Relaxed structures: Fm-3m LaH2(111) on Fm-3m Cu(111)

3 cells of LaH2(111) on 7 of Cu(111), with [1-21] along [2-31]; the film is strained by −3.5% and −3.5% in the plane and +1.7% along its normal. The learned potential PET-MAD placed the film on the substrate, for up to three pairs of terminations. DFT then relaxed up to 6 Å on each side of the interface, with the rest of the substrate held and the rest of the film rigid, and the same atoms of each slab alone.

The interface (42 Cu, 24 H and 12 La atoms), relaxed in r2SCAN+rVV10:
78
Lattice="-1.262 6.5574 0 -5.0479 -4.3716 0 0 0 38.4" pbc="T T F"
Cu -5.047 -1.462 7.381
Cu -2.523 -1.462 7.381
Cu -3.785 0.724 7.381
Cu -1.261 0.724 7.381
Cu -5.047 2.91 7.381
Cu -2.523 2.91 7.381
Cu -1.261 5.095 7.381
Cu -5.048 -2.92 9.409
Cu -3.786 -0.734 9.409
Cu -1.262 -0.734 9.409
Cu -5.048 1.452 9.409
Cu -2.524 1.452 9.409
Cu -3.786 3.638 9.409
Cu -1.262 3.638 9.409
Cu -3.781 -2.184 11.441
Cu -5.043 0.002 11.441
Cu -2.519 0.002 11.441
Cu -6.305 2.188 11.441
Cu -3.781 2.188 11.441
Cu -1.257 2.188 11.441
Cu -2.519 4.374 11.441
Cu -5.051 -1.452 13.495
Cu -2.536 -1.465 13.485
Cu -3.785 0.739 13.499
Cu -1.274 0.749 13.485
Cu -5.051 2.913 13.499
Cu -2.535 2.923 13.499
Cu -1.25 5.107 13.483
Cu -5.046 -2.913 15.535
Cu -3.788 -0.724 15.536
Cu -1.263 -0.726 15.453
Cu -1.263 3.642 15.533
Cu -5.023 1.448 15.569
Cu -2.53 1.486 15.571
Cu -3.808 3.627 15.57
Cu -2.472 0.012 17.519
Cu -2.555 4.417 17.513
Cu -1.281 6.513 17.514
Cu -3.788 -2.144 17.642
Cu -5.079 -0.015 17.642
Cu -1.229 2.176 17.643
Cu -3.787 2.191 17.778
H -3.802 2.196 19.565
La -4.678 -3.611 20.23
La -3.386 -0.03 20.235
La -2.084 3.672 20.231
H -2.933 -2.306 21.077
H -5.389 0.829 21.077
H -1.827 1.507 21.076
H -1.279 -0.717 21.247
H -5.068 -1.449 21.352
H -4.626 -3.645 22.66
H -3.382 0.031 22.665
H -2.14 3.644 22.664
La -2.963 -2.181 23.54
La -5.481 0.739 23.54
La -1.699 1.472 23.538
H -5.066 -1.447 24.382
H -1.28 -0.718 24.382
H -3.804 2.196 24.382
H -2.962 -2.176 25.935
H -5.486 0.739 25.935
H -1.7 1.467 25.935
La -5.065 -1.45 26.823
La -1.279 -0.721 26.823
La -3.803 2.193 26.823
H -4.646 -3.632 27.74
H -3.384 0.011 27.74
H -2.122 3.654 27.74
H -5.062 -1.442 29.26
H -1.276 -0.714 29.26
H -3.8 2.201 29.26
La -4.644 -3.633 30.077
La -3.382 0.01 30.077
La -2.12 3.653 30.077
H -2.961 -2.173 31.056
H -5.485 0.741 31.056
H -1.7 1.47 31.056

The strained slab of Fm-3m LaH2(111) alone (24 H and 12 La atoms), relaxed in r2SCAN+rVV10:
36
Lattice="-1.262 6.5574 0 -5.0479 -4.3716 0 0 0 25.6" pbc="T T F"
H -5.077 -1.443 6.905
H -1.291 -0.714 6.905
H -3.815 2.2 6.905
La -4.654 -3.629 7.884
La -3.392 0.014 7.884
La -2.13 3.657 7.884
H -2.976 -2.173 8.701
H -5.5 0.741 8.701
H -1.714 1.47 8.701
H -4.654 -3.627 10.221
H -3.392 0.017 10.221
H -2.131 3.66 10.221
La -2.969 -2.171 11.139
La -5.493 0.743 11.139
La -1.707 1.472 11.139
H -5.075 -1.442 12.021
H -1.289 -0.714 12.021
H -3.813 2.201 12.021
H -2.971 -2.171 13.574
H -5.495 0.743 13.574
H -1.709 1.472 13.574
La -5.074 -1.445 14.462
La -1.288 -0.717 14.462
La -3.812 2.198 14.462
H -4.655 -3.628 15.379
H -3.393 0.015 15.379
H -2.131 3.658 15.379
H -5.071 -1.438 16.899
H -1.285 -0.709 16.899
H -3.809 2.205 16.899
La -4.653 -3.628 17.716
La -3.391 0.015 17.716
La -2.129 3.658 17.716
H -2.971 -2.169 18.695
H -5.495 0.746 18.695
H -1.709 1.474 18.695
